Relaxed crystal structures

CaMgCoSnS4 (I-4m2), relaxed in r2SCAN:
{"group": "I-4m2", "cell": {"a": 5.421, "c": 10.692}, "sites": [["Ca", "2a", 0, 0, 0], ["Mg", "2b", 0, 0, 0.5], ["Co", "2c", 0, 0.5, 0.25], ["Sn", "2d", 0, 0.5, 0.75], ["S", "4e", 0, 0, 0.2621], ["S", "4f", 0, 0.5, 0.015]]}

CaMgCoSnS4 (Cmc21), relaxed in r2SCAN:
{"group": "Cmc2_1", "cell": {"a": 3.792, "b": 12.871, "c": 13.68}, "sites": [["Ca", "4a", 0, 0.1082, 0.245], ["Mg", "4a", 0, 0.365, 0.0677], ["Sn", "4a", 0, 0.3725, 0.4668], ["Co", "4a", 0, 0.8365, 0.2756], ["S", "4a", 0, 0.7393, 0.1346], ["S", "4a", 0, 0.7013, 0.3842], ["S", "4a", 0, 0.4369, 0.258], ["S", "4a", 0, 1.001, 0.0458]]}

CaMgCoSnS4 (P21/m), relaxed in r2SCAN:
{"group": "P2_1/m", "cell": {"a": 5.974, "b": 3.932, "c": 15.427, "beta": 85.68}, "sites": [["Ca", "2e", 0.2443, 0.25, 0.0663], ["S", "2e", 0.7306, 0.25, 0.0723], ["Mg", "2e", 0.7747, 0.75, 0.1732], ["S", "2e", 0.1795, 0.75, 0.1837], ["Co", "2e", 0.234, 0.75, 0.3277], ["S", "2e", 0.6234, 0.75, 0.3244], ["S", "2e", 0.1264, 0.25, 0.3969], ["Sn", "2e", 0.7023, 0.25, 0.4351]]}

CaMgCoSnS4 (Pm), relaxed in r2SCAN:
{"group": "Pm", "cell": {"a": 5.985, "b": 3.956, "c": 75.285, "beta": 89.68}, "sites": [["Ca", "1a", 0.75, 0, 0], ["S", "1a", 0.2501, 0, -0.0012], ["Ca", "1b", 0.2447, 0.5, 0.0261], ["S", "1b", 0.7446, 0.5, 0.0268], ["Ca", "1a", 0.7427, 0, 0.0532], ["S", "1a", 0.2429, 0, 0.0528], ["Ca", "1b", 0.241, 0.5, 0.0796], ["S", "1b", 0.741, 0.5, 0.0799], ["Ca", "1a", 0.7391, 0, 0.1064], ["S", "1a", 0.2391, 0, 0.1063], ["Ca", "1b", 0.2373, 0.5, 0.133], ["S", "1b", 0.7372, 0.5, 0.1332], ["Ca", "1a", 0.7354, 0, 0.1598], ["S", "1a", 0.2354, 0, 0.1596], ["Ca", "1b", 0.2336, 0.5, 0.1863], ["S", "1b", 0.7335, 0.5, 0.1867], ["Ca", "1a", 0.7321, 0, 0.2131], ["S", "1a", 0.2317, 0, 0.2126], ["Ca", "1b", 0.2366, 0.5, 0.2398], ["S", "1b", 0.7248, 0.5, 0.241], ["Mg", "1a", 0.7878, 0, 0.262], ["S", "1a", 0.194, 0, 0.2637], ["Mg", "1a", 0.2793, 0, 0.2948], ["S", "1a", 0.6877, 0, 0.2933], ["Mg", "1b", 0.7809, 0.5, 0.3107], ["S", "1b", 0.1869, 0.5, 0.312], ["Mg", "1b", 0.2785, 0.5, 0.3433], ["S", "1b", 0.6852, 0.5, 0.3424], ["Mg", "1a", 0.7768, 0, 0.3596], ["S", "1a", 0.1835, 0, 0.3604], ["Mg", "1a", 0.2754, 0, 0.3918], ["S", "1a", 0.682, 0, 0.3913], ["Mg", "1b", 0.7734, 0.5, 0.4084], ["S", "1b", 0.1802, 0.5, 0.4089], ["Mg", "1b", 0.2723, 0.5, 0.4403], ["S", "1b", 0.6788, 0.5, 0.4401], ["Mg", "1a", 0.7697, 0, 0.4574], ["S", "1a", 0.1767, 0, 0.4572], ["Mg", "1a", 0.2692, 0, 0.4885], ["S", "1a", 0.6754, 0, 0.4894], ["Co", "1b", 0.7722, 0.5, 0.5038], ["S", "1b", 0.1503, 0.5, 0.5043], ["Co", "1b", 0.2731, 0.5, 0.5328], ["S", "1b", 0.6521, 0.5, 0.5327], ["Co", "1a", 0.7702, 0, 0.5459], ["S", "1a", 0.1505, 0, 0.5453], ["Co", "1a", 0.2695, 0, 0.5738], ["S", "1a", 0.6492, 0, 0.5746], ["Co", "1b", 0.7681, 0.5, 0.5875], ["S", "1b", 0.148, 0.5, 0.5865], ["Co", "1b", 0.2665, 0.5, 0.615], ["S", "1b", 0.6462, 0.5, 0.6162], ["Co", "1a", 0.7655, 0, 0.629], ["S", "1a", 0.1454, 0, 0.6278], ["Co", "1a", 0.2632, 0, 0.6564], ["S", "1a", 0.6431, 0, 0.6575], ["Co", "1b", 0.7637, 0.5, 0.67], ["S", "1b", 0.1421, 0.5, 0.6693], ["Co", "1b", 0.2492, 0.5, 0.6981], ["S", "1b", 0.6344, 0.5, 0.6983], ["Sn", "1a", 0.7355, 0, 0.7205], ["S", "1a", 0.1501, 0, 0.712], ["Sn", "1b", 0.3608, 0.5, 0.747], ["S", "1b", 0.9232, 0.5, 0.7536], ["Sn", "1a", 0.9551, 0, 0.7769], ["S", "1a", 0.3912, 0, 0.7705], ["Sn", "1b", 0.5883, 0.5, 0.8036], ["S", "1b", 0.1518, 0.5, 0.8101], ["Sn", "1a", 0.1832, 0, 0.8335], ["S", "1a", 0.6197, 0, 0.827], ["Sn", "1b", 0.8138, 0.5, 0.8598], ["S", "1b", 0.3804, 0.5, 0.8666], ["Sn", "1a", 0.4125, 0, 0.8901], ["S", "1a", 0.8477, 0, 0.8833], ["Sn", "1b", 1.0291, 0.5, 0.9159], ["S", "1b", 0.6032, 0.5, 0.922], ["Sn", "1a", 0.6254, 0, 0.9462], ["S", "1a", 0.0623, 0, 0.94], ["Sn", "1b", 0.2047, 0.5, 0.9716], ["S", "1b", 0.7896, 0.5, 0.975]]}

CaMgCoSnS4 (Pm), relaxed in r2SCAN:
{"group": "Pm", "cell": {"a": 5.672, "b": 3.899, "c": 80.596, "beta": 92.15}, "sites": [["Ca", "1a", 0.5, 0, 0], ["S", "1a", 0.0016, 0, 0.0008], ["Ca", "1b", 0.0148, 0.5, 0.0257], ["S", "1b", 0.5145, 0.5, 0.0251], ["Ca", "1a", 0.5282, 0, 0.0508], ["S", "1a", 0.0283, 0, 0.051], ["Ca", "1b", 0.0418, 0.5, 0.0763], ["S", "1b", 0.5417, 0.5, 0.076], ["Ca", "1a", 0.5552, 0, 0.1015], ["S", "1a", 0.0552, 0, 0.1015], ["Ca", "1b", 0.0687, 0.5, 0.1269], ["S", "1b", 0.5687, 0.5, 0.1268], ["Ca", "1a", 0.5822, 0, 0.1523], ["S", "1a", 0.0822, 0, 0.1522], ["Ca", "1b", 0.0956, 0.5, 0.1775], ["S", "1b", 0.5957, 0.5, 0.1775], ["Ca", "1a", 0.6085, 0, 0.2032], ["S", "1a", 0.1093, 0, 0.2029], ["Ca", "1b", 0.1153, 0.5, 0.2277], ["S", "1b", 0.63, 0.5, 0.2276], ["Mg", "1b", 0.514, 0.5, 0.2561], ["S", "1a", 0.2364, 0, 0.2545], ["Mg", "1a", 1.0235, 0, 0.2801], ["S", "1b", 0.7672, 0.5, 0.2808], ["Mg", "1b", 0.5338, 0.5, 0.3057], ["S", "1a", 0.2777, 0, 0.3053], ["Mg", "1a", 1.0485, 0, 0.3305], ["S", "1b", 0.7921, 0.5, 0.3306], ["Mg", "1b", 0.5621, 0.5, 0.3557], ["S", "1a", 0.3055, 0, 0.3555], ["Mg", "1a", 1.076, 0, 0.3806], ["S", "1b", 0.8195, 0.5, 0.3806], ["Mg", "1b", 0.5897, 0.5, 0.4058], ["S", "1a", 0.3332, 0, 0.4056], ["Mg", "1a", 1.1034, 0, 0.4307], ["S", "1b", 0.847, 0.5, 0.4307], ["Mg", "1b", 0.6177, 0.5, 0.4559], ["S", "1a", 0.361, 0, 0.4557], ["Mg", "1a", 1.1371, 0, 0.481], ["S", "1b", 0.8765, 0.5, 0.481], ["Co", "1b", 0.6588, 0.5, 0.5046], ["S", "1a", 0.4275, 0, 0.5046], ["Co", "1a", 1.1772, 0, 0.5265], ["S", "1b", 0.939, 0.5, 0.5261], ["Co", "1b", 0.6913, 0.5, 0.5481], ["S", "1a", 0.4518, 0, 0.5482], ["Co", "1a", 1.203, 0, 0.57], ["S", "1b", 0.9631, 0.5, 0.5699], ["Co", "1b", 0.7141, 0.5, 0.5917], ["S", "1a", 0.4746, 0, 0.5918], ["Co", "1a", 1.2259, 0, 0.6136], ["S", "1b", 0.9861, 0.5, 0.6134], ["Co", "1b", 0.7366, 0.5, 0.6351], ["S", "1a", 0.4971, 0, 0.6355], ["Co", "1a", 1.2493, 0, 0.6575], ["S", "1b", 1.0093, 0.5, 0.6567], ["Co", "1b", 0.7578, 0.5, 0.6783], ["S", "1a", 0.5224, 0, 0.6797], ["Co", "1a", 1.2492, 0, 0.6997], ["S", "1b", 1.0347, 0.5, 0.6991], ["Sn", "1a", 0.8111, 0, 0.7252], ["S", "1a", 1.3105, 0, 0.7294], ["Sn", "1b", 0.2883, 0.5, 0.7518], ["S", "1b", 0.8291, 0.5, 0.7478], ["Sn", "1a", 0.6333, 0, 0.7799], ["S", "1a", 1.0924, 0, 0.7864], ["Sn", "1b", 0.1446, 0.5, 0.8081], ["S", "1b", 0.6016, 0.5, 0.8015], ["Sn", "1a", 0.8376, 0, 0.8363], ["S", "1a", 1.3822, 0, 0.8427], ["Sn", "1b", 0.3535, 0.5, 0.8644], ["S", "1b", 0.8903, 0.5, 0.858], ["Sn", "1a", 0.6976, 0, 0.8921], ["S", "1a", 1.1582, 0, 0.899], ["Sn", "1b", 0.1363, 0.5, 0.921], ["S", "1b", 0.6767, 0.5, 0.914], ["Sn", "1a", 0.5073, 0, 0.9474], ["S", "1a", 0.953, 0, 0.9492], ["Sn", "1b", -0.0122, 0.5, 0.9733], ["S", "1b", 0.4759, 0.5, 0.9725]]}

CaMgCoSnS4 (P3m1), relaxed in r2SCAN:
{"group": "P3m1", "cell": {"a": 3.953, "c": 130.843}, "sites": [["S", "1a", 0, 0, 0], ["Ca", "1b", "1/3", "2/3", 0.0126], ["S", "1c", "2/3", "1/3", 0.0254], ["Ca", "1a", 0, 0, 0.0381], ["S", "1b", "1/3", "2/3", 0.0508], ["Ca", "1c", "2/3", "1/3", 0.0635], ["S", "1a", 0, 0, 0.0763], ["Ca", "1b", "1/3", "2/3", 0.089], ["S", "1c", "2/3", "1/3", 0.1017], ["Ca", "1a", 0, 0, 0.1144], ["S", "1b", "1/3", "2/3", 0.1272], ["Ca", "1c", "2/3", "1/3", 0.1399], ["S", "1a", 0, 0, 0.1526], ["Ca", "1b", "1/3", "2/3", 0.1653], ["S", "1c", "2/3", "1/3", 0.1781], ["Ca", "1a", 0, 0, 0.1907], ["S", "1b", "1/3", "2/3", 0.2035], ["Ca", "1c", "2/3", "1/3", 0.2162], ["S", "1a", 0, 0, 0.229], ["Ca", "1b", "1/3", "2/3", 0.2416], ["S", "1c", "2/3", "1/3", 0.2547], ["Co", "1a", 0, 0, 0.2606], ["S", "1a", 0, 0, 0.2777], ["Co", "1b", "1/3", "2/3", 0.2827], ["S", "1b", "1/3", "2/3", 0.2998], ["Co", "1c", "2/3", "1/3", 0.3047], ["S", "1c", "2/3", "1/3", 0.3218], ["Co", "1a", 0, 0, 0.3268], ["S", "1a", 0, 0, 0.3439], ["Co", "1b", "1/3", "2/3", 0.3488], ["S", "1b", "1/3", "2/3", 0.3659], ["Co", "1c", "2/3", "1/3", 0.3709], ["S", "1c", "2/3", "1/3", 0.388], ["Co", "1a", 0, 0, 0.393], ["S", "1a", 0, 0, 0.41], ["Co", "1b", "1/3", "2/3", 0.415], ["S", "1b", "1/3", "2/3", 0.4321], ["Co", "1c", "2/3", "1/3", 0.4371], ["S", "1c", "2/3", "1/3", 0.4542], ["Co", "1a", 0, 0, 0.4591], ["S", "1a", 0, 0, 0.4766], ["Mg", "1c", "2/3", "1/3", 0.4828], ["S", "1c", "2/3", "1/3", 0.5016], ["Mg", "1b", "1/3", "2/3", 0.508], ["S", "1b", "1/3", "2/3", 0.5267], ["Mg", "1c", "2/3", "1/3", 0.5331], ["S", "1c", "2/3", "1/3", 0.5518], ["Mg", "1b", "1/3", "2/3", 0.5582], ["S", "1b", "1/3", "2/3", 0.5769], ["Mg", "1c", "2/3", "1/3", 0.5833], ["S", "1c", "2/3", "1/3", 0.602], ["Mg", "1b", "1/3", "2/3", 0.6083], ["S", "1b", "1/3", "2/3", 0.6271], ["Mg", "1c", "2/3", "1/3", 0.6334], ["S", "1c", "2/3", "1/3", 0.6522], ["Mg", "1b", "1/3", "2/3", 0.6585], ["S", "1b", "1/3", "2/3", 0.6773], ["Mg", "1c", "2/3", "1/3", 0.6836], ["S", "1c", "2/3", "1/3", 0.7024], ["Mg", "1b", "1/3", "2/3", 0.7087], ["S", "1b", "1/3", "2/3", 0.7275], ["Sn", "1c", "2/3", "1/3", 0.7385], ["S", "1a", 0, 0, 0.7553], ["Sn", "1b", "1/3", "2/3", 0.7666], ["S", "1c", "2/3", "1/3", 0.7832], ["Sn", "1a", 0, 0, 0.7945], ["S", "1b", "1/3", "2/3", 0.8111], ["Sn", "1c", "2/3", "1/3", 0.8225], ["S", "1a", 0, 0, 0.8388], ["Sn", "1b", "1/3", "2/3", 0.8502], ["S", "1c", "2/3", "1/3", 0.8663], ["Sn", "1a", 0, 0, 0.8779], ["S", "1b", "1/3", "2/3", 0.8934], ["Sn", "1c", "2/3", "1/3", 0.9052], ["S", "1a", 0, 0, 0.9202], ["Sn", "1b", "1/3", "2/3", 0.9324], ["S", "1c", "2/3", "1/3", 0.9467], ["Sn", "1a", 0, 0, 0.9593], ["S", "1b", "1/3", "2/3", 0.9731], ["Sn", "1c", "2/3", "1/3", 0.9861]]}

MgCoSnS3 (Pnma), relaxed in r2SCAN:
{"group": "Pnma", "cell": {"a": 22.264, "b": 3.88, "c": 6.229}, "sites": [["Sn", "4c", 0.0452, 0.25, 0.1938], ["S", "4c", 0.073, 0.25, 0.5969], ["Co", "4c", 0.1196, 0.75, 0.7042], ["S", "4c", 0.1205, 0.75, 0.0794], ["Mg", "4c", 0.2241, 0.75, 0.2165], ["S", "4c", 0.2189, 0.75, 0.6046]]}

CaMgCoSnS4 (P21/m), relaxed in r2SCAN:
{"group": "P2_1/m", "cell": {"a": 6.07, "b": 3.955, "c": 15.311, "beta": 86.38}, "sites": [["Ca", "2e", 0.2469, 0.25, 0.0584], ["S", "2e", 0.7253, 0.25, 0.0807], ["Co", "2e", 0.7993, 0.75, 0.1633], ["S", "2e", 0.1697, 0.75, 0.1726], ["Mg", "2e", 0.2487, 0.75, 0.323], ["S", "2e", 0.6611, 0.75, 0.3075], ["S", "2e", 0.1399, 0.25, 0.4068], ["Sn", "2e", 0.7205, 0.25, 0.4233]]}

MgCoSnS3 (Pnma), relaxed in r2SCAN:
{"group": "Pnma", "cell": {"a": 22.222, "b": 3.905, "c": 6.154}, "sites": [["Sn", "4c", 0.0482, 0.25, 0.2008], ["S", "4c", 0.0686, 0.25, 0.6085], ["Mg", "4c", 0.1267, 0.75, 0.7078], ["S", "4c", 0.1267, 0.75, 0.1153], ["Co", "4c", 0.2249, 0.75, 0.2258], ["S", "4c", 0.2328, 0.75, 0.5982]]}

CaMgCoSnS4 (P21/m), relaxed in r2SCAN:
{"group": "P2_1/m", "cell": {"a": 6.87, "b": 3.829, "c": 26.666, "beta": 97.09}, "sites": [["Ca", "2e", 0.0546, 0.25, 0.4406], ["Ca", "2e", 0.8281, 0.25, 0.6783], ["Mg", "2e", 0.4434, 0.25, 0.5588], ["Mg", "2e", 0.6632, 0.25, 0.3236], ["Co", "2e", 0.1278, 0.25, 0.0047], ["Co", "2e", 0.6252, 0.25, 0.0055], ["Sn", "2e", 0.2315, 0.25, 0.7971], ["Sn", "2e", 0.744, 0.25, 0.8213], ["S", "2e", 0.1578, 0.25, 0.6201], ["S", "2e", 0.3507, 0.25, 0.9517], ["S", "2e", 0.3793, 0.25, 0.3838], ["S", "2e", 0.4592, 0.25, 0.1484], ["S", "2e", 0.504, 0.25, 0.7329], ["S", "2e", 0.7311, 0.25, 0.4982], ["S", "2e", 0.8516, 0.25, 0.9522], ["S", "2e", 0.9456, 0.25, 0.2649]]}
